Relaxed structures from a DFT study of these cases:
- MoOCl4 adsorbed on a full inhibitor layer of ethanol (bound by EtOH → C2H5O* + ½ H2; 6.7 per nm²) on bare TiN(100)
- the reaction MoOCl4 → MoOCl3* + Cl* at a full inhibitor layer of ethanol (bound by EtOH → C2H5O* + ½ H2; 6.7 per nm²) on bare TiN(100)
- the reaction [C2H5O]* + MoOCl4 → Cl* + [C2H5O]MoOCl3 at a full inhibitor layer of ethanol (bound by EtOH → C2H5O* + ½ H2; 6.7 per nm²) on bare TiN(100)
- MoOCl4 adsorbed on a full inhibitor layer of ethanol (bound by EtOH → C2H5O* + ½ H2; 6.7 per nm²), less one molecule per cell, on bare TiN(100)
- the reaction [C2H5O]* + MoOCl4 → Cl* + [C2H5O]MoOCl3 at a full inhibitor layer of ethanol (bound by EtOH → C2H5O* + ½ H2; 6.7 per nm²), less one molecule per cell, on bare TiN(100)

They can include metastable forms and reference structures, such as a clean host or a free molecule. Learned potentials proposed many of the starting structures, and made any amorphous part.

A slab (C24Cl4H60MoN80O13Ti80), relaxed in r2SCAN+rVV10 with the first 80 atoms held:
262
Lattice="13.3585 0 0 0 13.3585 0 0 0 30" pbc="T T F"
N 0 0 6
N 6.679 0 6
Ti 4.676 0.668 6
Ti 11.355 0.668 6
N 2.672 1.336 6
N 9.351 1.336 6
Ti 0.668 2.004 6
Ti 7.347 2.004 6
N 5.343 2.672 6
N 12.023 2.672 6
Ti 3.34 3.34 6
Ti 10.019 3.34 6
N 1.336 4.008 6
N 8.015 4.008 6
Ti 6.011 4.676 6
Ti 12.691 4.676 6
N 4.008 5.343 6
N 10.687 5.343 6
Ti 2.004 6.011 6
Ti 8.683 6.011 6
N 0 6.679 6
N 6.679 6.679 6
Ti 4.676 7.347 6
Ti 11.355 7.347 6
N 2.672 8.015 6
N 9.351 8.015 6
Ti 0.668 8.683 6
Ti 7.347 8.683 6
N 5.343 9.351 6
N 12.023 9.351 6
Ti 3.34 10.019 6
Ti 10.019 10.019 6
N 1.336 10.687 6
N 8.015 10.687 6
Ti 6.011 11.355 6
Ti 12.691 11.355 6
N 4.008 12.023 6
N 10.687 12.023 6
Ti 2.004 12.691 6
Ti 8.683 12.691 6
Ti 0 0 8.112
Ti 6.679 0 8.112
N 4.676 0.668 8.112
N 11.355 0.668 8.112
Ti 2.672 1.336 8.112
Ti 9.351 1.336 8.112
N 0.668 2.004 8.112
N 7.347 2.004 8.112
Ti 5.343 2.672 8.112
Ti 12.023 2.672 8.112
N 3.34 3.34 8.112
N 10.019 3.34 8.112
Ti 1.336 4.008 8.112
Ti 8.015 4.008 8.112
N 6.011 4.676 8.112
N 12.691 4.676 8.112
Ti 4.008 5.343 8.112
Ti 10.687 5.343 8.112
N 2.004 6.011 8.112
N 8.683 6.011 8.112
Ti 0 6.679 8.112
Ti 6.679 6.679 8.112
N 4.676 7.347 8.112
N 11.355 7.347 8.112
Ti 2.672 8.015 8.112
Ti 9.351 8.015 8.112
N 0.668 8.683 8.112
N 7.347 8.683 8.112
Ti 5.343 9.351 8.112
Ti 12.023 9.351 8.112
N 3.34 10.019 8.112
N 10.019 10.019 8.112
Ti 1.336 10.687 8.112
Ti 8.015 10.687 8.112
N 6.011 11.355 8.112
N 12.691 11.355 8.112
Ti 4.008 12.023 8.112
Ti 10.687 12.023 8.112
N 2.004 12.691 8.112
N 8.683 12.691 8.112
Ti 4.669 0.638 10.215
Ti 11.358 0.688 10.233
N 9.358 1.342 10.25
Ti 7.371 2.005 10.231
N 5.35 2.672 10.245
N 12.021 2.665 10.226
Ti 3.325 3.319 10.228
Ti 10.041 3.371 10.247
N 1.325 4.008 10.235
Ti 12.653 4.629 10.234
Ti 6.026 4.712 10.222
Ti 2.035 6.025 10.219
Ti 8.672 5.976 10.225
N 0 6.663 10.238
Ti 4.668 7.315 10.213
Ti 11.349 7.354 10.231
N 2.672 8.018 10.249
N 9.35 8.016 10.247
Ti 0.661 8.684 10.217
Ti 7.349 8.674 10.224
N 5.346 9.352 10.235
Ti 3.341 10.017 10.214
Ti 10.033 10.049 10.22
N 1.328 10.701 10.244
Ti 12.649 11.349 10.241
Ti 6.02 11.394 10.212
Ti 2.029 12.727 10.227
Ti 8.692 12.67 10.224
N 6.688 0.01 10.256
N 2.667 1.338 10.265
Ti 0.644 1.996 10.254
N 8.019 4.005 10.262
N 4.01 5.329 10.264
N 10.685 5.355 10.26
N 6.681 6.683 10.26
N 12.022 9.349 10.251
N 8.014 10.684 10.259
N 4.006 12.018 10.258
N 10.685 12.03 10.266
N 13.357 13.349 10.256
Ti 5.353 2.672 12.206
Ti 1.315 3.955 12.231
Ti 0.014 6.704 12.205
Ti 9.346 8.028 12.223
Ti 5.339 9.348 12.196
Ti 1.338 10.673 12.213
Ti 13.332 0.047 12.321
N 4.686 0.677 12.287
N 11.383 0.682 12.253
Ti 9.36 1.34 12.303
N 0.625 2.012 12.35
N 7.355 2.015 12.307
N 3.34 3.312 12.287
N 10.061 3.401 12.256
N 12.678 4.632 12.319
N 6.021 4.663 12.296
N 1.99 6.002 12.309
N 8.669 6.038 12.312
N 4.666 7.355 12.293
N 11.365 7.357 12.309
N 0.669 8.68 12.293
N 7.334 8.675 12.289
N 3.338 10.011 12.304
N 10.021 9.996 12.3
N 6.003 11.35 12.277
N 12.69 11.339 12.314
N 1.999 12.686 12.315
N 8.689 12.697 12.287
Ti 3.985 5.337 12.519
Ti 2.688 8.03 12.534
Ti 7.987 10.685 12.543
Ti 6.694 -0.001 12.573
Ti 2.722 1.302 12.626
Ti 8.014 4.026 12.64
Ti 10.7 5.354 12.578
Ti 6.675 6.682 12.593
Ti 12.036 9.342 12.605
Ti 4.008 12.013 12.561
Ti 10.658 11.983 12.656
Ti 11.978 2.633 12.932
H 1.812 3.323 14.223
O 4.06 5.113 14.329
O 7.877 10.584 14.312
O 4.055 11.902 14.349
O 6.736 0.135 14.361
O 2.843 1.233 14.414
O 8.068 4.066 14.407
H 13.053 4.848 14.438
O 10.789 5.536 14.385
O 6.511 6.833 14.401
O 2.553 7.989 14.35
O 12.186 9.353 14.401
O 10.488 11.924 14.42
Cl 10.03 1.773 14.51
H 1.325 6.395 14.654
H 4.298 3.128 14.759
H 8.621 7.972 14.781
H 5.48 8.552 14.797
Cl 12.998 13.343 14.802
H 6.982 2.075 14.928
O 12.639 2.905 14.913
H 5.76 4.147 14.892
H 5.231 10.37 14.988
C 1.486 3.881 15.109
C 4.683 4.106 15.093
H 4.596 7.072 15.063
C 1.571 7.354 15.127
H 10.918 7.431 15.142
H 0.663 7.959 15.1
H 9.896 9.211 15.076
C 0.012 4.117 15.17
H 2.059 4.798 15.17
H 12.403 6.535 15.159
C 5.576 7.527 15.196
H 0.599 10.069 15.16
C 6.498 1.163 15.293
H 5.419 1.341 15.319
C 11.325 6.44 15.33
C 8.959 8.784 15.438
C 12.888 10.019 15.432
C 4.629 11.187 15.405
C 7.912 9.875 15.509
H 12.524 11.043 15.476
H 8.798 12.258 15.478
H 2.127 13.046 15.526
C 9.876 12.31 15.637
C 2.464 0.715 15.663
C 8.523 4.011 15.745
H 9.604 4.136 15.729
H 6.923 9.471 15.698
H 2.96 9.904 15.816
H 10.115 13.354 15.8
H 1.799 3.242 15.929
H 5.337 11.842 15.926
H 1.594 1.291 15.995
H 8.319 3.012 16.136
H 13.104 4.488 16.156
H 8.056 6.05 16.219
C 3.571 10.64 16.34
H 8.127 10.565 16.329
H 9.145 8.335 16.417
H 2.957 6.54 16.549
C 2.03 7.112 16.55
H 4.332 0.136 16.593
Mo 12.552 1.566 16.6
C 4.436 4.247 16.585
H 6.794 4.905 16.648
C 7.867 5.053 16.608
C 7.015 0.813 16.674
H 8.105 0.766 16.686
C 5.902 7.605 16.679
H 2.928 11.436 16.719
C 3.489 0.8 16.766
C 11.079 6.028 16.769
H 13.205 8.377 16.834
C 12.728 9.352 16.783
H 10.169 10.488 16.808
H 3.855 1.815 16.903
H 3.406 4.044 16.869
H 11.322 4.978 16.944
H 4.681 5.251 16.92
H 6.92 7.927 16.884
C 10.322 11.561 16.871
H 11.676 9.221 17.027
H 6.622 13.212 17.015
H 5.081 3.553 17.129
H 10.043 6.187 17.057
H 1.28 6.537 17.1
H 2.198 8.053 17.076
H 5.216 8.32 17.138
H 11.366 11.76 17.107
O 11.015 1.677 17.201
H 5.765 6.653 17.182
H 4.04 10.156 17.199
H 6.703 1.576 17.392
H 11.707 6.63 17.428
H 13.172 9.996 17.546
H 8.261 4.975 17.625
H 2.991 0.498 17.69
H 9.731 11.941 17.71
Cl 0.11 13.187 17.921
Cl 0.349 3.011 18.043

A slab (C24Cl4H60MoN80O13Ti80, net moment 1 μB), relaxed in r2SCAN+rVV10 with the first 80 atoms held:
262
Lattice="13.3585 0 0 0 13.3585 0 0 0 30" pbc="T T F"
N 0 0 6
N 6.679 0 6
Ti 4.676 0.668 6
Ti 11.355 0.668 6
N 2.672 1.336 6
N 9.351 1.336 6
Ti 0.668 2.004 6
Ti 7.347 2.004 6
N 5.343 2.672 6
N 12.023 2.672 6
Ti 3.34 3.34 6
Ti 10.019 3.34 6
N 1.336 4.008 6
N 8.015 4.008 6
Ti 6.011 4.676 6
Ti 12.691 4.676 6
N 4.008 5.343 6
N 10.687 5.343 6
Ti 2.004 6.011 6
Ti 8.683 6.011 6
N 0 6.679 6
N 6.679 6.679 6
Ti 4.676 7.347 6
Ti 11.355 7.347 6
N 2.672 8.015 6
N 9.351 8.015 6
Ti 0.668 8.683 6
Ti 7.347 8.683 6
N 5.343 9.351 6
N 12.023 9.351 6
Ti 3.34 10.019 6
Ti 10.019 10.019 6
N 1.336 10.687 6
N 8.015 10.687 6
Ti 6.011 11.355 6
Ti 12.691 11.355 6
N 4.008 12.023 6
N 10.687 12.023 6
Ti 2.004 12.691 6
Ti 8.683 12.691 6
Ti 0 0 8.112
Ti 6.679 0 8.112
N 4.676 0.668 8.112
N 11.355 0.668 8.112
Ti 2.672 1.336 8.112
Ti 9.351 1.336 8.112
N 0.668 2.004 8.112
N 7.347 2.004 8.112
Ti 5.343 2.672 8.112
Ti 12.023 2.672 8.112
N 3.34 3.34 8.112
N 10.019 3.34 8.112
Ti 1.336 4.008 8.112
Ti 8.015 4.008 8.112
N 6.011 4.676 8.112
N 12.691 4.676 8.112
Ti 4.008 5.343 8.112
Ti 10.687 5.343 8.112
N 2.004 6.011 8.112
N 8.683 6.011 8.112
Ti 0 6.679 8.112
Ti 6.679 6.679 8.112
N 4.676 7.347 8.112
N 11.355 7.347 8.112
Ti 2.672 8.015 8.112
Ti 9.351 8.015 8.112
N 0.668 8.683 8.112
N 7.347 8.683 8.112
Ti 5.343 9.351 8.112
Ti 12.023 9.351 8.112
N 3.34 10.019 8.112
N 10.019 10.019 8.112
Ti 1.336 10.687 8.112
Ti 8.015 10.687 8.112
N 6.011 11.355 8.112
N 12.691 11.355 8.112
Ti 4.008 12.023 8.112
Ti 10.687 12.023 8.112
N 2.004 12.691 8.112
N 8.683 12.691 8.112
Ti 4.663 0.635 10.217
Ti 11.328 0.64 10.228
Ti 0.695 1.98 10.232
Ti 7.372 1.993 10.23
N 5.352 2.669 10.246
Ti 3.331 3.332 10.228
Ti 9.997 3.381 10.224
N 1.33 4.01 10.236
Ti 6.031 4.708 10.217
Ti 12.671 4.68 10.232
Ti 2.038 6.022 10.215
Ti 8.677 5.979 10.216
N 0.005 6.675 10.23
Ti 4.665 7.317 10.209
Ti 11.346 7.351 10.228
N 2.671 8.021 10.248
N 9.349 8.019 10.245
Ti 0.659 8.682 10.218
Ti 7.348 8.679 10.222
N 5.345 9.352 10.236
Ti 3.342 10.022 10.216
Ti 10.033 10.055 10.222
N 1.327 10.698 10.247
Ti 12.655 11.347 10.239
Ti 6.021 11.391 10.214
Ti 2.027 12.716 10.226
Ti 8.685 12.669 10.232
N 6.686 0.007 10.257
N 2.679 1.335 10.261
N 9.354 1.338 10.264
N 12.019 2.665 10.265
N 8.008 4.005 10.257
N 4.014 5.332 10.259
N 10.687 5.354 10.254
N 6.68 6.686 10.258
N 12.02 9.348 10.253
N 8.012 10.683 10.261
N 4.008 12.016 10.261
N 10.682 12.02 10.264
N 13.355 13.351 10.265
Ti 5.345 2.676 12.207
Ti 1.357 3.964 12.246
Ti 0.002 6.671 12.208
Ti 9.347 8.028 12.218
Ti 5.337 9.342 12.204
Ti 1.336 10.68 12.219
Ti 13.332 0.037 12.333
N 4.687 0.674 12.284
N 11.358 0.657 12.258
N 0.665 1.997 12.321
N 7.345 2.014 12.302
Ti 12.013 2.703 12.258
N 3.349 3.32 12.3
N 10.036 3.395 12.255
N 6.018 4.664 12.289
N 12.699 4.676 12.344
N 2 6.006 12.302
N 8.676 6.039 12.304
N 4.664 7.356 12.28
N 11.358 7.355 12.312
N 0.666 8.684 12.289
N 7.338 8.678 12.289
N 3.336 10.01 12.306
N 10.017 9.991 12.303
N 6.001 11.346 12.282
N 12.693 11.34 12.325
N 1.996 12.682 12.32
N 8.687 12.689 12.293
Ti 9.362 1.336 12.395
Ti 3.999 5.354 12.528
Ti 2.675 8.031 12.522
Ti 2.716 1.3 12.616
Ti 8.014 4.025 12.638
Ti 10.686 5.361 12.611
Ti 6.685 6.675 12.551
Ti 12.04 9.332 12.605
Ti 7.981 10.681 12.573
Ti 4.007 12.004 12.581
Ti 6.689 13.356 12.573
Ti 10.664 11.983 12.668
H 1.339 3.024 14.24
O 4.069 5.167 14.346
O 2.542 7.979 14.338
O 7.865 10.612 14.34
O 6.705 0.124 14.356
O 2.849 1.237 14.407
O 8.028 4.124 14.402
O 10.749 5.546 14.407
O 6.505 6.841 14.359
O 12.198 9.334 14.4
O 4.027 11.882 14.364
O 10.532 11.87 14.431
Cl 9.717 1.685 14.61
H 5.797 8.725 14.627
H 1.984 4.666 14.684
H 1.374 6.342 14.674
H 4.291 3.174 14.758
H 12.865 4.71 14.823
H 4.606 7.436 14.825
Cl 12.946 0.076 14.864
H 6.944 2.058 14.939
H 5.767 4.172 14.871
H 8.515 8.04 14.897
C 1.427 3.792 15.018
C 5.638 7.708 15.043
C 4.694 4.144 15.092
H 12.369 6.571 15.127
C 1.605 7.309 15.138
H 0.679 7.886 15.135
H 9.861 9.211 15.128
H 0.663 9.988 15.084
H 5.102 10.327 15.11
H 10.859 7.426 15.206
C 6.449 1.146 15.29
H 5.37 1.323 15.293
C 11.302 6.442 15.35
C 12.961 9.989 15.395
H 12.644 11.03 15.433
C 0.05 4.088 15.531
C 8.913 8.844 15.528
C 4.522 11.183 15.471
H 2.1 13.086 15.54
O 12.677 2.886 15.625
C 7.933 9.995 15.588
H 8.931 12.351 15.563
C 2.457 0.749 15.662
C 10.015 12.301 15.676
H 2.041 3.316 15.778
C 8.418 4.089 15.761
H 9.507 4.071 15.792
H 2.787 9.981 15.849
H 10.351 13.318 15.823
H 6.936 9.67 15.874
H 1.594 1.352 15.972
H 5.23 11.829 16.001
H 8.233 6.192 16.142
H 8.066 3.147 16.188
H 8.237 10.728 16.336
C 3.405 10.707 16.378
H 0.095 4.599 16.497
H 6.785 5.27 16.496
C 7.867 5.251 16.541
H 3.046 6.516 16.504
C 2.119 7.085 16.543
C 5.823 7.767 16.549
H 9.101 8.417 16.517
H 4.313 0.161 16.609
C 4.484 4.268 16.59
C 6.946 0.785 16.675
H 8.036 0.765 16.702
H 2.779 11.531 16.718
C 3.48 0.838 16.767
C 11.134 5.979 16.785
H 13.28 8.362 16.818
C 12.821 9.345 16.762
H 10.223 10.459 16.844
Mo 12.677 1.453 16.908
H 3.861 1.85 16.883
H 3.449 4.11 16.891
H 11.36 4.918 16.893
H 4.783 5.25 16.945
H 6.863 7.861 16.852
H 5.267 8.624 16.934
C 10.441 11.52 16.897
H 5.416 6.885 17.035
H 11.772 9.237 17.028
H 6.571 13.167 16.987
H 5.11 3.536 17.104
H 10.122 6.149 17.143
H 1.393 6.516 17.131
H 2.304 8.032 17.051
H 11.5 11.655 17.108
H 3.822 10.223 17.265
H 6.598 1.522 17.403
H 11.814 6.541 17.429
O 11.128 1.384 17.507
H 13.293 9.989 17.506
H 8.17 5.153 17.587
H 2.979 0.562 17.697
H 9.895 11.94 17.747
Cl 0.352 12.946 17.95
Cl 0.508 2.819 18.36

A slab (C22ClH55N80O11Ti80), relaxed in r2SCAN+rVV10 with the first 80 atoms held:
249
Lattice="13.3585 0 0 0 13.3585 0 0 0 30" pbc="T T F"
N 0 0 6
N 6.679 0 6
Ti 4.676 0.668 6
Ti 11.355 0.668 6
N 2.672 1.336 6
N 9.351 1.336 6
Ti 0.668 2.004 6
Ti 7.347 2.004 6
N 5.343 2.672 6
N 12.023 2.672 6
Ti 3.34 3.34 6
Ti 10.019 3.34 6
N 1.336 4.008 6
N 8.015 4.008 6
Ti 6.011 4.676 6
Ti 12.691 4.676 6
N 4.008 5.343 6
N 10.687 5.343 6
Ti 2.004 6.011 6
Ti 8.683 6.011 6
N 0 6.679 6
N 6.679 6.679 6
Ti 4.676 7.347 6
Ti 11.355 7.347 6
N 2.672 8.015 6
N 9.351 8.015 6
Ti 0.668 8.683 6
Ti 7.347 8.683 6
N 5.343 9.351 6
N 12.023 9.351 6
Ti 3.34 10.019 6
Ti 10.019 10.019 6
N 1.336 10.687 6
N 8.015 10.687 6
Ti 6.011 11.355 6
Ti 12.691 11.355 6
N 4.008 12.023 6
N 10.687 12.023 6
Ti 2.004 12.691 6
Ti 8.683 12.691 6
Ti 0 0 8.112
Ti 6.679 0 8.112
N 4.676 0.668 8.112
N 11.355 0.668 8.112
Ti 2.672 1.336 8.112
Ti 9.351 1.336 8.112
N 0.668 2.004 8.112
N 7.347 2.004 8.112
Ti 5.343 2.672 8.112
Ti 12.023 2.672 8.112
N 3.34 3.34 8.112
N 10.019 3.34 8.112
Ti 1.336 4.008 8.112
Ti 8.015 4.008 8.112
N 6.011 4.676 8.112
N 12.691 4.676 8.112
Ti 4.008 5.343 8.112
Ti 10.687 5.343 8.112
N 2.004 6.011 8.112
N 8.683 6.011 8.112
Ti 0 6.679 8.112
Ti 6.679 6.679 8.112
N 4.676 7.347 8.112
N 11.355 7.347 8.112
Ti 2.672 8.015 8.112
Ti 9.351 8.015 8.112
N 0.668 8.683 8.112
N 7.347 8.683 8.112
Ti 5.343 9.351 8.112
Ti 12.023 9.351 8.112
N 3.34 10.019 8.112
N 10.019 10.019 8.112
Ti 1.336 10.687 8.112
Ti 8.015 10.687 8.112
N 6.011 11.355 8.112
N 12.691 11.355 8.112
Ti 4.008 12.023 8.112
Ti 10.687 12.023 8.112
N 2.004 12.691 8.112
N 8.683 12.691 8.112
Ti 4.67 0.637 10.225
Ti 11.347 0.676 10.225
N 9.349 1.336 10.247
Ti 0.675 2.001 10.213
Ti 7.348 1.999 10.232
N 5.346 2.671 10.244
Ti 3.341 3.327 10.22
Ti 10.017 3.374 10.225
N 1.329 4.018 10.237
Ti 6.021 4.709 10.221
Ti 12.648 4.661 10.222
Ti 2.041 6.034 10.21
Ti 8.675 5.979 10.223
N 0 6.672 10.233
Ti 4.665 7.319 10.217
Ti 11.34 7.359 10.229
N 9.347 8.015 10.249
Ti 0.67 8.681 10.213
Ti 7.354 8.681 10.233
N 5.348 9.351 10.243
Ti 3.345 10.012 10.219
Ti 10.025 10.045 10.224
N 1.334 10.698 10.235
Ti 12.654 11.333 10.211
Ti 6.02 11.392 10.224
Ti 2.046 12.716 10.214
Ti 8.674 12.654 10.226
N 0.004 13.35 10.236
N 6.683 0.005 10.265
N 2.678 1.339 10.252
N 12.018 2.669 10.267
N 8.01 4.001 10.261
N 4.01 5.334 10.263
N 10.68 5.353 10.267
N 6.68 6.685 10.263
N 2.674 8.021 10.253
N 12.021 9.347 10.255
N 8.012 10.681 10.266
N 4.014 12.015 10.27
N 10.684 12.029 10.261
Ti 13.351 0.021 12.209
Ti 9.363 1.336 12.222
Ti 5.335 2.672 12.213
Ti 1.337 3.983 12.211
Ti 13.353 6.683 12.203
Ti 9.354 8.028 12.238
Ti 5.341 9.345 12.209
Ti 1.345 10.68 12.201
N 4.674 0.683 12.31
N 11.36 0.673 12.3
N 0.673 2.001 12.28
N 7.345 2.001 12.303
N 3.329 3.323 12.305
N 10.023 3.332 12.32
N 6.012 4.661 12.302
N 12.7 4.69 12.321
N 1.985 6.008 12.307
N 8.673 6.02 12.311
N 4.661 7.359 12.3
N 11.363 7.364 12.315
N 0.672 8.685 12.287
N 7.34 8.68 12.297
N 3.336 10.006 12.313
N 10.032 10.01 12.299
N 6.018 11.343 12.313
N 12.71 11.364 12.309
N 1.994 12.681 12.309
N 8.68 12.697 12.306
Ti 12.035 2.688 12.44
Ti 3.98 5.354 12.526
Ti 12.042 9.355 12.547
Ti 10.705 12.016 12.54
Ti 6.695 0.007 12.585
Ti 2.667 1.336 12.573
Ti 8.001 3.995 12.594
Ti 10.673 5.354 12.573
Ti 6.683 6.669 12.554
Ti 2.664 8.023 12.559
Ti 8.007 10.678 12.595
Ti 4.006 12.013 12.582
O 3.988 5.165 14.343
O 6.678 0.152 14.388
O 2.49 1.252 14.383
O 8.05 3.903 14.375
O 10.766 5.51 14.372
O 6.57 6.816 14.36
O 2.52 7.936 14.372
O 12.205 9.439 14.359
O 8.059 10.541 14.381
O 4.038 11.925 14.364
O 10.671 12.197 14.355
H 4.502 3.198 14.612
H 10.08 8.697 14.626
H 10.109 0.79 14.673
H 0.607 0.548 14.819
Cl 12.242 2.628 14.79
H 8.464 7.895 14.846
H 12.704 5.496 15.013
H 1.767 6.141 14.986
H 4.775 7.538 15.012
H 6.111 8.716 14.983
H 6.426 2.047 15.111
C 4.59 4.174 15.129
H 11.852 7.061 15.124
H 0.65 7.527 15.081
H 0.71 9.901 15.075
H 12.873 11.229 15.081
H 1.961 12.779 15.108
C 1.645 0.468 15.19
H 5.657 4.406 15.233
C 1.691 7.206 15.241
C 5.844 7.666 15.212
C 10.04 13.156 15.162
H 5.057 0.947 15.341
C 11.745 5.976 15.264
C 9.2 8.588 15.266
C 13.008 10.154 15.26
H 8.977 12.9 15.251
C 6.154 1.013 15.366
H 9.782 3.654 15.412
H 8.626 2.321 15.523
C 8.721 3.415 15.509
C 8.594 9.956 15.535
H 5.579 11.224 15.494
H 3.629 9.578 15.574
C 4.533 11.542 15.614
H 9.363 10.626 15.935
H 9.566 8.143 16.195
C 3.685 10.449 16.227
H 2.849 3.815 16.339
H 7.793 9.878 16.284
H 4.53 12.422 16.267
H 11.768 0.147 16.392
H 2.666 10.808 16.396
C 3.908 4.04 16.475
C 10.712 13.26 16.516
C 1.674 0.927 16.631
C 6.687 0.674 16.748
H 1.282 1.941 16.718
H 8.184 5.104 16.716
C 11.394 5.662 16.704
C 2.077 7.41 16.692
C 6.143 7.368 16.668
C 12.634 9.815 16.69
H 7.759 0.861 16.814
C 8.143 4.015 16.773
H 3.126 7.15 16.841
H 7.102 3.718 16.917
H 11.363 4.583 16.862
H 5.875 6.336 16.902
H 7.202 7.502 16.892
H 12.764 8.748 16.885
H 11.59 10.075 16.87
H 2.696 0.908 17.017
H 4.359 3.225 17.047
H 10.423 6.085 16.966
H 1.927 8.445 17.002
H 6.514 12.982 16.984
H 10.252 0.697 17.108
H 4 4.961 17.054
H 10.625 12.322 17.067
H 1.058 0.266 17.246
H 4.102 10.145 17.19
H 1.469 6.765 17.331
H 5.564 8.032 17.314
H 12.148 6.088 17.371
H 13.257 10.375 17.392
H 6.188 1.287 17.503
H 8.719 3.687 17.642

A molecule (C2Cl3H5MoO2), relaxed in r2SCAN+rVV10:
13
C2Cl3H5MoO2
C 1.181 1.851 0.41
C 0.049 0.859 0.527
O 0.271 -0.238 -0.335
H 1.257 2.231 -0.608
H 2.128 1.389 0.686
H 0.997 2.692 1.08
H -0.045 0.458 1.545
H -0.917 1.302 0.249
Mo -0.65 -1.795 -0.73
O 0.366 -2.481 -1.845
Cl -0.112 -2.463 1.413
Cl -2.205 -0.427 -1.749
Cl -2.318 -3.378 -0.644
